Relaxed crystal structures

Ru2RhP2 (P-3m1), relaxed in r2SCAN:
{"group": "P-3m1", "cell": {"a": 3.824, "c": 5.464}, "sites": [["Rh", "1a", 0, 0, 0], ["Ru", "2d", "1/3", "2/3", 0.6675], ["P", "2d", "1/3", "2/3", 0.2389]]}

Ru2IrP2 (P-3m1), relaxed in r2SCAN:
{"group": "P-3m1", "cell": {"a": 3.829, "c": 5.444}, "sites": [["Ir", "1a", 0, 0, 0], ["Ru", "2d", "1/3", "2/3", 0.667], ["P", "2d", "1/3", "2/3", 0.2371]]}

FeRuIrP2 (P3m1), relaxed in r2SCAN:
{"group": "P3m1", "cell": {"a": 3.759, "c": 5.346}, "sites": [["Ir", "1a", 0, 0, 0], ["Ru", "1b", "1/3", "2/3", 0.6512], ["P", "1b", "1/3", "2/3", 0.2261], ["Fe", "1c", "2/3", "1/3", 0.3237], ["P", "1c", "2/3", "1/3", 0.7417]]}

RuOsIrP2 (P3m1), relaxed in r2SCAN:
{"group": "P3m1", "cell": {"a": 3.842, "c": 5.468}, "sites": [["Ir", "1a", 0, 0, 0], ["Ru", "1b", "1/3", "2/3", 0.6704], ["P", "1b", "1/3", "2/3", 0.2399], ["Os", "1c", "2/3", "1/3", 0.3354], ["P", "1c", "2/3", "1/3", 0.7636]]}

Ru2PtSiP (P3m1), relaxed in r2SCAN:
{"group": "P3m1", "cell": {"a": 3.906, "c": 5.437}, "sites": [["Pt", "1a", 0, 0, 0], ["Ru", "1b", "1/3", "2/3", 0.6706], ["Si", "1b", "1/3", "2/3", 0.2157], ["Ru", "1c", "2/3", "1/3", 0.3247], ["P", "1c", "2/3", "1/3", 0.7344]]}
